Relaxed surfaces of Ni3PtSi4 (P21/m)

Miller indices refer to the conventional cell with roughly a = 5.3 Å, b = 3.4 Å, c = 11.5 Å, beta = 90.4°. A slab's termination, or an adsorbate's site, needn't be the most stable one. Unless it was free, the lattice is the bulk crystal's, which may come from another functional.

A (012) slab with H added as an adsorbate (HNi18Pt6Si24), relaxed in RPBE with the first 28 atoms held:
49
Lattice="5.3065 0 0 -0.0538 13.492 0 0 0 22.275" pbc="T T F"
Si 4.269 1.538 6.014
Si 3.495 11.512 6.048
Si 3.477 5.069 6.064
Si 4.346 8.308 6.235
Pt 5.246 12.977 6.823
Ni 2.625 2.942 6.854
Pt 5.231 3.597 6.917
Ni 5.259 6.33 6.968
Ni 2.611 9.605 6.994
Ni 2.691 0.158 7.083
Ni 2.693 6.965 7.229
Ni 5.204 10.247 7.22
Si 1.011 1.559 7.751
Si 1.673 4.98 7.825
Si 0.94 8.279 7.919
Si 1.703 11.609 7.852
Si 3.581 3.478 8.872
Si 4.144 13.474 8.909
Si 4.302 6.796 8.985
Si 3.573 10.047 8.986
Ni 2.607 1.436 9.665
Ni -0.001 4.808 9.708
Ni 2.592 8.111 9.807
Pt -0.013 11.508 9.807
Pt 5.266 1.984 9.968
Ni 2.661 5.381 9.968
Ni 5.254 8.684 10.067
Ni 2.646 12.056 10.11
Si 1.678 3.442 10.79
Si 0.943 6.695 10.771
Si 1.114 0.021 10.868
Si 1.677 10.018 10.872
Si 3.561 1.88 11.925
Si 4.326 5.203 11.856
Si 3.566 8.522 11.995
Si 4.268 11.931 12.03
Ni 2.564 6.517 12.495
Ni 0.056 3.243 12.573
Ni 2.573 13.328 12.692
Ni 2.646 3.887 12.78
Ni -0.012 7.153 12.793
Pt 0.046 9.882 12.878
Ni 2.637 10.563 12.873
Pt 0.017 0.512 12.963
Si 0.928 5.209 13.533
Si 1.772 1.976 13.721
Si 1.75 8.373 13.736
Si 0.996 11.934 13.744
H 2.16 8.366 15.18

A (012) slab with S added as an adsorbate (Ni18Pt6SSi24), relaxed in RPBE with the first 28 atoms held:
49
Lattice="5.3065 0 0 -0.0538 13.492 0 0 0 22.275" pbc="T T F"
Si 4.269 1.538 6.014
Si 3.495 11.512 6.048
Si 3.477 5.069 6.064
Si 4.346 8.308 6.235
Pt 5.246 12.977 6.823
Ni 2.625 2.942 6.854
Pt 5.231 3.597 6.917
Ni 5.259 6.33 6.968
Ni 2.611 9.605 6.994
Ni 2.691 0.158 7.083
Ni 2.693 6.965 7.229
Ni 5.204 10.247 7.22
Si 1.011 1.559 7.751
Si 1.673 4.98 7.825
Si 0.94 8.279 7.919
Si 1.703 11.609 7.852
Si 3.581 3.478 8.872
Si 4.144 13.474 8.909
Si 4.302 6.796 8.985
Si 3.573 10.047 8.986
Ni 2.607 1.436 9.665
Ni -0.001 4.808 9.708
Ni 2.592 8.111 9.807
Pt -0.013 11.508 9.807
Pt 5.266 1.984 9.968
Ni 2.661 5.381 9.968
Ni 5.254 8.684 10.067
Ni 2.646 12.056 10.11
Si 0.921 6.693 10.728
Si 1.681 3.437 10.803
Si 1.112 0.017 10.87
Si 1.687 10.027 10.916
Si 4.328 5.183 11.845
Si 3.575 1.902 11.936
Si 3.548 8.572 11.957
Si 4.219 11.919 12.04
Ni 2.574 6.551 12.347
Ni 0.062 3.288 12.667
Ni 5.218 7.176 12.707
Ni 2.567 13.35 12.708
Ni 2.654 3.884 12.802
Pt 0.047 9.893 12.868
Pt 0.013 0.517 12.964
Ni 2.634 10.512 13.001
Si 1.021 5.301 13.53
Si 1.78 1.972 13.722
Si 1.694 8.226 13.721
Si 0.983 11.947 13.739
S 0.55 6.751 15.124

A (012) slab with S added as an adsorbate (Ni18Pt6SSi24), relaxed in RPBE with the first 28 atoms held:
49
Lattice="5.3065 0 0 -0.0538 13.492 0 0 0 22.275" pbc="T T F"
Si 4.269 1.538 6.014
Si 3.495 11.512 6.048
Si 3.477 5.069 6.064
Si 4.346 8.308 6.235
Pt 5.246 12.977 6.823
Ni 2.625 2.942 6.854
Pt 5.231 3.597 6.917
Ni 5.259 6.33 6.968
Ni 2.611 9.605 6.994
Ni 2.691 0.158 7.083
Ni 2.693 6.965 7.229
Ni 5.204 10.247 7.22
Si 1.011 1.559 7.751
Si 1.673 4.98 7.825
Si 0.94 8.279 7.919
Si 1.703 11.609 7.852
Si 3.581 3.478 8.872
Si 4.144 13.474 8.909
Si 4.302 6.796 8.985
Si 3.573 10.047 8.986
Ni 2.607 1.436 9.665
Ni -0.001 4.808 9.708
Ni 2.592 8.111 9.807
Pt -0.013 11.508 9.807
Pt 5.266 1.984 9.968
Ni 2.661 5.381 9.968
Ni 5.254 8.684 10.067
Ni 2.646 12.056 10.11
Si 1.68 3.436 10.788
Si 0.946 6.694 10.796
Si 1.155 0.027 10.912
Si 1.689 10.025 10.932
Si 3.511 1.841 11.931
Si 4.289 5.183 11.858
Si 4.193 11.916 11.941
Si 3.559 8.482 11.961
Ni 0.021 3.21 12.536
Ni 2.538 6.495 12.551
Ni 2.622 3.852 12.789
Ni 5.273 7.129 12.809
Pt 0 9.892 12.835
Ni 2.559 13.304 12.85
Pt 5.282 0.47 12.955
Ni 2.63 10.517 13.004
Si 0.879 5.142 13.543
Si 1.707 1.949 13.724
Si 1.723 8.395 13.691
Si 0.727 11.908 13.943
S 2.645 11.966 14.851

A (012) slab with S added as an adsorbate (Ni18Pt6SSi24), relaxed in RPBE with the first 28 atoms held:
49
Lattice="5.3065 0 0 -0.0538 13.492 0 0 0 22.275" pbc="T T F"
Si 4.269 1.538 6.014
Si 3.495 11.512 6.048
Si 3.477 5.069 6.064
Si 4.346 8.308 6.235
Pt 5.246 12.977 6.823
Ni 2.625 2.942 6.854
Pt 5.231 3.597 6.917
Ni 5.259 6.33 6.968
Ni 2.611 9.605 6.994
Ni 2.691 0.158 7.083
Ni 2.693 6.965 7.229
Ni 5.204 10.247 7.22
Si 1.011 1.559 7.751
Si 1.673 4.98 7.825
Si 0.94 8.279 7.919
Si 1.703 11.609 7.852
Si 3.581 3.478 8.872
Si 4.144 13.474 8.909
Si 4.302 6.796 8.985
Si 3.573 10.047 8.986
Ni 2.607 1.436 9.665
Ni -0.001 4.808 9.708
Ni 2.592 8.111 9.807
Pt -0.013 11.508 9.807
Pt 5.266 1.984 9.968
Ni 2.661 5.381 9.968
Ni 5.254 8.684 10.067
Ni 2.646 12.056 10.11
Si 1.709 3.433 10.715
Si 0.941 6.71 10.816
Si 1.117 0.015 10.893
Si 1.679 10.018 10.909
Si 4.342 5.278 11.839
Si 3.547 1.862 11.915
Si 3.613 8.472 11.966
Si 4.22 11.934 12.038
Ni 0.027 3.274 12.379
Ni 2.542 6.518 12.556
Ni 2.704 3.915 12.671
Ni 2.558 13.377 12.793
Ni 0.027 7.103 12.916
Pt 0.024 9.883 12.865
Ni 2.628 10.534 12.948
Pt 5.295 0.496 12.998
Si 1.613 2.123 13.639
Si 0.929 5.026 13.604
Si 1.792 8.413 13.693
Si 0.967 11.941 13.76
S 2.139 3.71 15.093
